Relaxed structures: P-4m2 HgCdTe2(100) [zincblende (110)] on Pnma LaGaO3(100)

3 cells of HgCdTe2(100) on 2 of LaGaO3(100), with [011] along [010]; the film is strained by −2.5% and −3.1% in the plane and +3.0% along its normal. The learned potential PET-MAD placed the film on the substrate, for up to three pairs of terminations. DFT then relaxed up to 6 Å on each side of the interface, with the rest of the substrate held and the rest of the film rigid, and the same atoms of each slab alone.

The interface (15 Cd, 28 Ga, 15 Hg, 28 La, 84 O and 30 Te atoms), relaxed in r2SCAN+rVV10:
200
Lattice="0 7.7711 0 -11.0206 0 0 0 0 56" pbc="T T F"
O -9.995 3.901 7.012
O -4.485 3.901 7.012
O -6.276 7.749 6.966
O -0.766 7.749 6.966
O -8.483 1.768 7.919
O -2.973 1.768 7.919
Ga -7.904 7.728 7.948
Ga -2.393 7.728 7.948
La -10.893 1.846 7.994
La -5.383 1.846 7.994
Ga -8.439 3.889 8.031
Ga -2.929 3.889 8.031
La -10.986 5.755 8.048
O -8.071 5.832 7.958
La -5.476 5.755 8.048
O -2.561 5.832 7.958
O -6.765 3.638 8.977
O -1.255 3.638 8.977
O -9.721 7.517 9.348
O -4.211 7.517 9.348
O -7.003 0.18 9.57
O -1.493 0.18 9.57
O -9.43 4.049 9.66
O -3.92 4.049 9.66
O -10.714 1.94 10.745
La -8.242 1.924 10.654
O -5.204 1.94 10.745
La -2.731 1.924 10.654
O -5.886 5.769 10.691
O -0.376 5.769 10.691
Ga -11.012 3.883 10.774
Ga -5.502 3.883 10.774
La -8.304 5.895 10.807
La -2.794 5.895 10.807
Ga -5.53 7.729 10.763
Ga -0.02 7.729 10.763
O -7.041 3.593 11.946
O -1.53 3.593 11.946
O -6.975 0.281 12.094
O -1.465 0.281 12.094
O -9.787 4.173 12.274
O -4.277 4.173 12.274
O -9.787 7.484 12.274
O -4.277 7.484 12.274
La -5.539 1.943 13.378
La -0.028 1.943 13.378
Ga -8.265 0 13.5
Ga -2.755 0 13.5
O -8.647 1.943 13.55
O -3.137 1.943 13.55
Ga -8.265 3.886 13.5
Ga -2.755 3.886 13.5
O -7.884 5.828 13.45
O -2.374 5.828 13.45
La -10.992 5.828 13.622
La -5.482 5.828 13.622
O -6.744 0.287 14.726
O -1.233 0.287 14.726
O -6.744 3.599 14.726
O -1.233 3.599 14.726
O -9.499 4.173 15.019
O -3.988 4.173 15.019
O -9.499 7.484 15.019
O -3.988 7.484 15.019
La -8.237 1.943 16.123
La -2.727 1.943 16.123
Ga -5.51 0 16.245
Ga 0 0 16.245
Ga -5.51 3.886 16.245
Ga 0 3.886 16.245
O -5.892 5.828 16.196
O -0.382 5.828 16.196
O -10.639 1.943 16.295
O -5.129 1.943 16.295
La -8.294 5.828 16.367
La -2.784 5.828 16.367
O -7.032 0.287 17.471
O -1.522 0.287 17.471
O -7.032 3.599 17.471
O -1.522 3.599 17.471
O -9.787 4.173 17.765
O -4.277 4.173 17.765
O -9.787 7.484 17.765
O -4.277 7.484 17.765
La -5.539 1.943 18.869
La -0.028 1.943 18.869
O -7.884 5.828 18.941
O -2.374 5.828 18.941
Ga -8.265 0 18.991
Ga -2.755 0 18.991
O -8.647 1.943 19.04
O -3.137 1.943 19.04
Ga -8.265 3.886 18.991
Ga -2.755 3.886 18.991
La -10.992 5.828 19.112
La -5.482 5.828 19.112
O -1.186 3.658 20.149
O -6.683 3.658 20.166
O -9.635 7.482 20.328
O -4.14 7.492 20.348
O -1.372 0.244 20.362
O -6.889 0.255 20.411
O -9.461 4.16 20.539
O -3.946 4.162 20.573
Ga -10.961 0.054 21.715
La -8.27 1.923 21.711
La -2.712 1.946 21.682
O -10.701 1.978 21.698
Ga -11.015 3.888 21.72
Ga -5.488 3.896 21.747
O -0.272 5.864 21.741
Ga -5.48 0.05 21.763
O -5.148 1.988 21.804
La -8.245 5.857 21.762
O -5.8 5.851 21.799
La -2.741 5.881 21.769
O -7.039 3.673 22.847
O -1.611 3.767 22.788
O -9.396 7.658 22.848
O -3.974 7.638 22.903
O -1.229 0.27 23.249
O -9.798 4.058 23.34
O -6.685 0.229 23.417
O -4.334 4.129 23.509
O -8.048 5.838 24.341
Ga -2.873 0.072 24.395
O -8.539 1.982 24.416
O -2.885 2.022 24.442
Ga -8.133 3.877 24.369
La -0.005 5.93 24.353
O -2.468 5.964 24.359
Ga -8.446 0.024 24.538
La -10.988 1.995 24.497
La -5.416 2.036 24.504
Ga -2.585 3.975 24.46
La -5.59 5.94 24.545
O -0.95 4.005 25.429
O -10.126 7.686 25.406
O -4.359 0.036 25.552
O -6.744 3.743 25.64
Te -3.857 4.503 27.299
Te -7.182 7.707 27.286
Cd -7.631 2.76 27.439
Te -10.423 2.269 27.745
Cd -1.133 4.365 27.677
Cd -4.42 7.261 27.708
Te -10.871 6.02 29.668
Hg -8.089 6.507 29.71
Te -3.313 0.926 29.797
Hg -0.439 0.91 29.926
Te -7.098 3.833 29.938
Hg -4.359 3.495 29.972
Te -10.783 2.357 32.181
Cd -7.991 2.414 32.176
Te -3.436 4.947 32.181
Cd -0.644 5.005 32.176
Te -7.11 7.537 32.181
Cd -4.317 7.595 32.176
Te -3.461 1.057 34.551
Hg -0.657 1.135 34.556
Te -7.134 3.647 34.551
Hg -4.33 3.726 34.556
Te -10.808 6.238 34.551
Hg -8.004 6.316 34.556
Te -10.783 2.357 36.929
Cd -7.991 2.414 36.924
Te -3.436 4.947 36.929
Cd -0.644 5.005 36.924
Te -7.11 7.537 36.929
Cd -4.317 7.595 36.924
Te -3.461 1.057 39.299
Hg -0.657 1.135 39.304
Te -7.134 3.647 39.299
Hg -4.33 3.726 39.304
Te -10.808 6.238 39.299
Hg -8.004 6.316 39.304
Te -10.783 2.357 41.678
Cd -7.991 2.414 41.673
Te -3.436 4.947 41.678
Cd -0.644 5.005 41.673
Te -7.11 7.537 41.678
Cd -4.317 7.595 41.673
Te -3.461 1.057 44.047
Te -7.134 3.647 44.047
Te -10.808 6.238 44.047
Hg -0.657 1.135 44.052
Hg -4.33 3.726 44.052
Hg -8.004 6.316 44.052
Te -10.755 2.423 46.372
Te -3.408 5.014 46.372
Te -7.082 7.604 46.372
Cd -7.944 2.508 46.509
Cd -0.597 5.098 46.509
Cd -4.27 7.689 46.509
Hg -0.942 0.746 48.186
Hg -4.616 3.336 48.186
Hg -8.289 5.926 48.186
Te -3.565 0.922 49.042
Te -7.238 3.513 49.042
Te -10.912 6.103 49.042

The strained slab of P-4m2 HgCdTe2(100) [zincblende (110)] alone (15 Cd, 15 Hg and 30 Te atoms), relaxed in r2SCAN+rVV10:
60
Lattice="0 7.7711 0 -11.0206 0 0 0 0 35.84" pbc="T T F"
Te -10.873 2.221 6.993
Te -3.528 4.811 6.993
Te -7.201 7.402 6.993
Cd -8.261 2.028 7.859
Cd -0.914 4.618 7.858
Cd -4.588 7.207 7.859
Hg -0.562 1.228 9.495
Hg -4.236 3.818 9.495
Hg -7.91 6.409 9.495
Te -3.402 1.101 9.696
Te -7.077 3.693 9.697
Te -10.75 6.282 9.696
Te -10.789 2.337 11.994
Cd -7.997 2.394 11.989
Te -3.442 4.927 11.994
Cd -0.65 4.985 11.989
Te -7.116 7.518 11.994
Cd -4.324 7.575 11.989
Te -3.467 1.038 14.364
Hg -0.663 1.116 14.369
Te -7.141 3.628 14.364
Hg -4.337 3.706 14.369
Te -10.814 6.218 14.364
Hg -8.01 6.296 14.369
Te -10.789 2.337 16.742
Cd -7.997 2.394 16.738
Te -3.442 4.927 16.742
Cd -0.65 4.985 16.738
Te -7.116 7.518 16.742
Cd -4.324 7.575 16.738
Te -3.467 1.038 19.113
Hg -0.663 1.116 19.117
Te -7.141 3.628 19.113
Hg -4.337 3.706 19.117
Te -10.814 6.218 19.113
Hg -8.01 6.296 19.117
Te -10.789 2.337 21.491
Cd -7.997 2.394 21.486
Te -3.442 4.927 21.491
Cd -0.65 4.985 21.486
Te -7.116 7.518 21.491
Cd -4.324 7.575 21.486
Te -3.467 1.038 23.861
Hg -0.663 1.116 23.866
Te -7.141 3.628 23.861
Hg -4.337 3.706 23.866
Te -10.814 6.218 23.861
Hg -8.01 6.296 23.866
Te -10.761 2.404 26.186
Te -3.414 4.994 26.186
Te -7.088 7.585 26.186
Cd -7.95 2.488 26.322
Cd -0.603 5.079 26.322
Cd -4.276 7.669 26.322
Hg -0.948 0.726 27.999
Hg -4.622 3.316 27.999
Hg -8.295 5.907 27.999
Te -3.571 0.903 28.856
Te -7.245 3.493 28.856
Te -10.918 6.084 28.856

The interface (15 Cd, 28 Ga, 15 Hg, 28 La, 84 O and 30 Te atoms), relaxed in r2SCAN+rVV10:
200
Lattice="0 7.7711 0 -11.0206 0 0 0 0 56" pbc="T T F"
O -9.989 3.967 6.854
O -4.479 3.967 6.854
O -9.992 7.688 6.854
O -4.482 7.688 6.854
La -10.861 1.944 7.701
La -5.35 1.944 7.701
O -7.857 5.83 7.706
O -2.346 5.83 7.706
O -8.425 1.939 7.882
O -2.915 1.939 7.882
Ga -8.406 3.963 7.896
Ga -2.895 3.963 7.896
La -10.96 5.83 7.917
La -5.449 5.83 7.917
Ga -8.407 7.696 7.895
Ga -2.897 7.696 7.895
O -6.728 0.219 8.956
O -1.217 0.219 8.956
O -6.729 3.667 8.952
O -1.219 3.667 8.952
O -9.432 4.148 9.489
O -3.922 4.148 9.489
O -9.433 7.505 9.487
O -3.923 7.505 9.487
La -8.18 1.942 10.41
La -2.67 1.942 10.41
O -10.674 1.943 10.551
O -5.163 1.943 10.551
Ga -5.513 3.898 10.57
Ga -0.003 3.898 10.57
O -5.868 5.828 10.56
O -0.358 5.828 10.56
Ga -5.513 7.759 10.57
Ga -0.003 7.759 10.57
La -8.272 5.828 10.764
La -2.761 5.828 10.764
O -7.015 0.286 11.814
O -1.505 0.286 11.814
O -7.015 3.598 11.814
O -1.505 3.598 11.814
O -9.787 4.173 12.116
O -4.277 4.173 12.116
O -9.787 7.484 12.116
O -4.277 7.484 12.116
La -5.539 1.943 13.22
La -0.028 1.943 13.22
Ga -8.265 0 13.342
Ga -2.755 0 13.342
Ga -8.265 3.886 13.342
Ga -2.755 3.886 13.342
O -7.884 5.828 13.292
O -2.374 5.828 13.292
O -8.647 1.943 13.392
O -3.137 1.943 13.392
La -10.992 5.828 13.463
La -5.482 5.828 13.463
O -6.744 0.287 14.568
O -1.233 0.287 14.568
O -6.744 3.599 14.568
O -1.233 3.599 14.568
O -9.499 4.173 14.861
O -3.988 4.173 14.861
O -9.499 7.484 14.861
O -3.988 7.484 14.861
La -8.237 1.943 15.965
La -2.727 1.943 15.965
O -5.892 5.828 16.038
O -0.382 5.828 16.038
Ga -5.51 0 16.087
Ga 0 0 16.087
O -10.639 1.943 16.137
O -5.129 1.943 16.137
Ga -5.51 3.886 16.087
Ga 0 3.886 16.087
La -8.294 5.828 16.209
La -2.784 5.828 16.209
O -7.032 0.287 17.313
O -1.522 0.287 17.313
O -7.032 3.599 17.313
O -1.522 3.599 17.313
O -9.787 4.173 17.607
O -4.277 4.173 17.607
O -9.787 7.484 17.607
O -4.277 7.484 17.607
La -5.539 1.943 18.711
La -0.028 1.943 18.711
Ga -8.265 0 18.833
Ga -2.755 0 18.833
Ga -8.265 3.886 18.833
Ga -2.755 3.886 18.833
O -7.884 5.828 18.783
O -2.374 5.828 18.783
O -8.647 1.943 18.882
O -3.137 1.943 18.882
La -10.992 5.828 18.954
La -5.482 5.828 18.954
O -6.725 0.275 20.033
O -1.194 0.275 19.995
O -6.702 3.616 20.004
O -1.219 3.612 20.036
O -9.481 4.145 20.395
O -3.982 4.15 20.393
O -9.486 7.509 20.39
O -3.97 7.502 20.414
La -8.256 1.938 21.388
La -2.742 1.954 21.398
O -5.865 5.843 21.548
O -0.346 5.823 21.508
O -10.675 1.94 21.635
Ga -11.015 3.905 21.602
Ga -5.517 3.904 21.593
Ga -0.016 7.749 21.568
Ga -5.516 7.764 21.599
O -5.155 1.937 21.652
La -8.332 5.839 21.754
La -2.81 5.797 21.767
O -1.634 0.193 22.608
O -7.145 3.67 22.612
O -7.085 0.257 22.712
O -1.56 3.64 22.709
O -9.848 4.196 23.27
O -4.363 4.171 23.262
O -9.878 7.506 23.257
O -4.35 7.476 23.339
La -0.073 1.905 24.142
Ga -2.68 0.052 24.202
La -5.522 1.983 24.2
O -3.092 1.975 24.197
Ga -8.181 3.809 24.206
Ga -8.179 0.091 24.262
O -8.712 1.951 24.266
Ga -2.599 3.83 24.305
O -2.494 5.747 24.324
O -8.051 5.875 24.297
La -5.688 5.777 24.64
La -0.084 5.903 24.711
O -6.637 3.707 25.236
O -1.208 0.123 25.275
O -6.673 0.267 25.428
O -0.941 3.74 25.423
Te -10.072 0.512 27.372
Te -3.551 2.801 27.419
Cd -7.268 0.62 27.545
Cd -0.773 2.806 27.499
Te -6.737 5.683 27.858
Cd -4.131 5.254 28.526
Te -10.607 4.268 29.755
Hg -10.847 7.096 29.784
Te -6.764 1.837 29.996
Hg -4.002 1.767 30.051
Hg -7.834 4.412 30.08
Te -2.758 7.032 30.07
Te -10.369 0.506 32.314
Cd -7.577 0.564 32.309
Te -3.022 3.097 32.314
Cd -0.23 3.155 32.309
Te -6.696 5.687 32.314
Cd -3.904 5.745 32.309
Te -6.721 1.798 34.684
Hg -3.917 1.876 34.689
Te -10.394 4.388 34.684
Hg -7.59 4.466 34.689
Te -3.047 6.978 34.684
Hg -0.243 7.056 34.689
Te -10.369 0.506 37.062
Cd -7.577 0.564 37.058
Te -3.022 3.097 37.062
Cd -0.23 3.155 37.058
Te -6.696 5.687 37.062
Cd -3.904 5.745 37.058
Te -6.721 1.798 39.432
Hg -3.917 1.876 39.437
Te -10.394 4.388 39.432
Hg -7.59 4.466 39.437
Te -3.047 6.978 39.432
Hg -0.243 7.056 39.437
Te -10.369 0.506 41.811
Cd -7.577 0.564 41.806
Te -3.022 3.097 41.811
Cd -0.23 3.155 41.806
Te -6.696 5.687 41.811
Cd -3.904 5.745 41.806
Te -6.721 1.798 44.181
Hg -3.917 1.876 44.186
Te -10.394 4.388 44.181
Hg -7.59 4.466 44.186
Te -3.047 6.978 44.181
Hg -0.243 7.056 44.186
Te -10.341 0.573 46.506
Te -2.994 3.164 46.506
Te -6.668 5.754 46.506
Cd -7.53 0.658 46.642
Cd -0.183 3.248 46.642
Cd -3.856 5.839 46.642
Hg -4.202 1.486 48.319
Hg -7.875 4.076 48.319
Hg -0.528 6.667 48.319
Te -6.825 1.663 49.176
Te -10.498 4.253 49.176
Te -3.151 6.844 49.176

The interface (15 Cd, 28 Ga, 15 Hg, 28 La, 84 O and 30 Te atoms), relaxed in r2SCAN+rVV10:
200
Lattice="0 7.7711 0 -11.0206 0 0 0 0 56" pbc="T T F"
O -9.995 3.901 6.922
O -4.485 3.901 6.922
O -6.276 7.749 6.876
O -0.766 7.749 6.876
O -8.483 1.768 7.83
O -2.973 1.768 7.83
La -10.893 1.846 7.905
La -5.383 1.846 7.905
Ga -8.439 3.889 7.942
Ga -2.929 3.889 7.942
O -8.071 5.832 7.869
O -2.561 5.832 7.869
Ga -7.904 7.728 7.858
Ga -2.393 7.728 7.858
La -10.986 5.755 7.959
La -5.476 5.755 7.959
O -6.765 3.638 8.887
O -1.255 3.638 8.887
O -9.721 7.517 9.258
O -4.211 7.517 9.258
O -7.003 0.18 9.48
O -1.493 0.18 9.48
O -9.43 4.049 9.57
O -3.92 4.049 9.57
La -8.242 1.924 10.564
La -2.731 1.924 10.564
O -5.886 5.769 10.602
O -0.376 5.769 10.602
O -10.714 1.94 10.655
O -5.204 1.94 10.655
Ga -11.012 3.883 10.684
Ga -5.502 3.883 10.684
La -8.304 5.895 10.717
La -2.794 5.895 10.717
Ga -5.53 7.729 10.674
Ga -0.02 7.729 10.674
O -7.041 3.593 11.856
O -1.53 3.593 11.856
O -6.975 0.281 12.005
O -1.465 0.281 12.005
O -9.787 4.173 12.184
O -4.277 4.173 12.184
O -9.787 7.484 12.184
O -4.277 7.484 12.184
La -5.539 1.943 13.288
La -0.028 1.943 13.288
Ga -8.265 0 13.41
Ga -2.755 0 13.41
Ga -8.265 3.886 13.41
Ga -2.755 3.886 13.41
O -7.884 5.828 13.361
O -2.374 5.828 13.361
O -8.647 1.943 13.46
O -3.137 1.943 13.46
La -10.992 5.828 13.532
La -5.482 5.828 13.532
O -6.744 0.287 14.636
O -1.233 0.287 14.636
O -6.744 3.599 14.636
O -1.233 3.599 14.636
O -9.499 4.173 14.93
O -3.988 4.173 14.93
O -9.499 7.484 14.93
O -3.988 7.484 14.93
La -8.237 1.943 16.034
La -2.727 1.943 16.034
O -5.892 5.828 16.106
O -0.382 5.828 16.106
Ga -5.51 0 16.156
Ga 0 0 16.156
O -10.639 1.943 16.205
O -5.129 1.943 16.205
Ga -5.51 3.886 16.156
Ga 0 3.886 16.156
La -8.294 5.828 16.277
La -2.784 5.828 16.277
O -7.032 0.287 17.382
O -1.522 0.287 17.382
O -7.032 3.599 17.382
O -1.522 3.599 17.382
O -9.787 4.173 17.675
O -4.277 4.173 17.675
O -9.787 7.484 17.675
O -4.277 7.484 17.675
La -5.539 1.943 18.779
La -0.028 1.943 18.779
Ga -8.265 0 18.901
Ga -2.755 0 18.901
Ga -8.265 3.886 18.901
Ga -2.755 3.886 18.901
O -7.884 5.828 18.851
O -2.374 5.828 18.851
O -8.647 1.943 18.951
O -3.137 1.943 18.951
La -10.992 5.828 19.023
La -5.482 5.828 19.023
O -6.668 3.664 20.052
O -1.183 3.668 20.063
O -9.65 7.484 20.228
O -1.379 0.24 20.284
O -6.891 0.25 20.321
O -4.132 7.486 20.271
O -9.456 4.154 20.451
O -3.942 4.168 20.482
Ga -10.975 0.051 21.629
La -8.27 1.94 21.578
La -2.721 1.941 21.61
O -10.72 1.983 21.609
Ga -11.008 3.895 21.634
Ga -5.484 3.892 21.649
Ga -5.473 0.052 21.681
O -5.15 1.979 21.696
La -8.248 5.864 21.668
O -5.799 5.859 21.714
La -2.739 5.877 21.703
O -0.255 5.862 21.681
O -7.078 3.679 22.678
O -1.587 3.759 22.715
O -9.392 7.73 22.729
O -3.964 7.636 22.839
O -1.226 0.244 23.192
O -6.701 0.253 23.339
O -9.791 4.034 23.27
O -4.28 4.122 23.37
O -8.077 5.86 24.198
Ga -8.065 3.893 24.285
La -11.013 5.911 24.32
Ga -8.425 0.046 24.365
Ga -2.904 0.066 24.373
La -10.952 2.003 24.354
O -2.889 2.013 24.375
La -5.428 2.072 24.448
Ga -2.542 3.948 24.378
La -5.561 5.913 24.427
O -2.483 5.947 24.352
O -8.476 2.015 24.46
O -10.047 7.698 25.311
O -6.532 3.898 25.357
O -0.916 3.958 25.373
O -4.426 0.028 25.516
Te -3.934 4.356 27.298
Te -7.444 7.098 27.336
Te -0.278 1.582 27.646
Hg -4.67 7.054 27.757
Hg -1.282 4.111 27.9
Hg -8.609 1.694 28.126
Cd -4.581 3.318 29.818
Cd -8.246 5.971 29.785
Te -3.744 0.64 29.945
Te -0.024 5.66 29.865
Te -7.378 3.306 29.974
Cd -0.974 0.471 30.072
Te -0.081 1.882 32.268
Hg -8.297 1.96 32.273
Te -3.754 4.472 32.268
Hg -0.95 4.55 32.273
Te -7.428 7.063 32.268
Hg -4.624 7.141 32.273
Te -3.729 0.591 34.647
Cd -0.937 0.648 34.642
Te -7.403 3.181 34.647
Cd -4.611 3.239 34.642
Cd -8.284 5.829 34.642
Te -0.056 5.772 34.647
Te -0.081 1.882 37.017
Hg -8.297 1.96 37.022
Te -3.754 4.472 37.017
Hg -0.95 4.55 37.022
Te -7.428 7.063 37.017
Hg -4.624 7.141 37.022
Te -3.729 0.591 39.395
Cd -0.937 0.648 39.39
Te -7.403 3.181 39.395
Cd -4.611 3.239 39.39
Cd -8.284 5.829 39.39
Te -0.056 5.772 39.395
Te -0.081 1.882 41.765
Hg -8.297 1.96 41.77
Te -3.754 4.472 41.765
Hg -0.95 4.55 41.77
Te -7.428 7.063 41.765
Hg -4.624 7.141 41.77
Te -3.729 0.591 44.143
Cd -0.937 0.648 44.139
Te -7.403 3.181 44.143
Cd -4.611 3.239 44.139
Cd -8.284 5.829 44.139
Te -0.056 5.772 44.143
Te -0.024 1.936 46.444
Te -3.697 4.527 46.444
Te -7.371 7.117 46.444
Hg -8.201 2.067 46.636
Hg -0.854 4.657 46.636
Hg -4.527 7.247 46.636
Cd -1.206 0.274 48.291
Cd -4.88 2.865 48.291
Cd -8.554 5.455 48.291
Te -3.833 0.449 49.153
Te -7.506 3.039 49.153
Te -0.159 5.63 49.153

The strained slab of P-4m2 HgCdTe2(100) [zincblende (110)] alone (15 Cd, 15 Hg and 30 Te atoms), relaxed in r2SCAN+rVV10:
60
Lattice="0 7.7711 0 -11.0206 0 0 0 0 35.84" pbc="T T F"
Te -0.159 1.776 7.001
Te -3.833 4.366 7.001
Te -7.507 6.957 7.001
Hg -8.574 1.575 7.866
Hg -1.227 4.165 7.866
Hg -4.9 6.755 7.866
Cd -0.888 0.748 9.498
Cd -4.562 3.338 9.498
Cd -8.235 5.929 9.498
Te -3.697 0.666 9.677
Te -7.371 3.257 9.677
Te -0.024 5.847 9.677
Te -0.079 1.882 11.974
Hg -8.296 1.96 11.979
Te -3.753 4.473 11.974
Hg -0.949 4.551 11.979
Te -7.426 7.063 11.974
Hg -4.622 7.141 11.979
Cd -0.936 0.649 14.348
Cd -4.609 3.239 14.348
Cd -8.283 5.83 14.348
Te -3.728 0.591 14.352
Te -7.402 3.182 14.352
Te -0.054 5.772 14.352
Te -0.079 1.882 16.723
Hg -8.296 1.96 16.727
Te -3.753 4.473 16.723
Hg -0.949 4.551 16.727
Te -7.426 7.063 16.723
Hg -4.622 7.141 16.727
Te -3.728 0.591 19.101
Cd -0.936 0.649 19.096
Te -7.402 3.182 19.101
Cd -4.609 3.239 19.096
Cd -8.283 5.83 19.096
Te -0.054 5.772 19.101
Te -0.079 1.882 21.471
Hg -8.296 1.96 21.476
Te -3.753 4.473 21.471
Hg -0.949 4.551 21.476
Te -7.426 7.063 21.471
Hg -4.622 7.141 21.476
Te -3.728 0.591 23.849
Cd -0.936 0.649 23.845
Te -7.402 3.182 23.849
Cd -4.609 3.239 23.845
Cd -8.283 5.83 23.845
Te -0.054 5.772 23.849
Te -0.022 1.937 26.149
Te -3.696 4.527 26.149
Te -7.37 7.117 26.149
Hg -8.199 2.067 26.342
Hg -0.852 4.657 26.342
Hg -4.526 7.248 26.342
Cd -1.205 0.275 27.997
Cd -4.879 2.865 27.997
Cd -8.552 5.455 27.997
Te -3.831 0.449 28.859
Te -7.505 3.04 28.859
Te -0.158 5.63 28.859
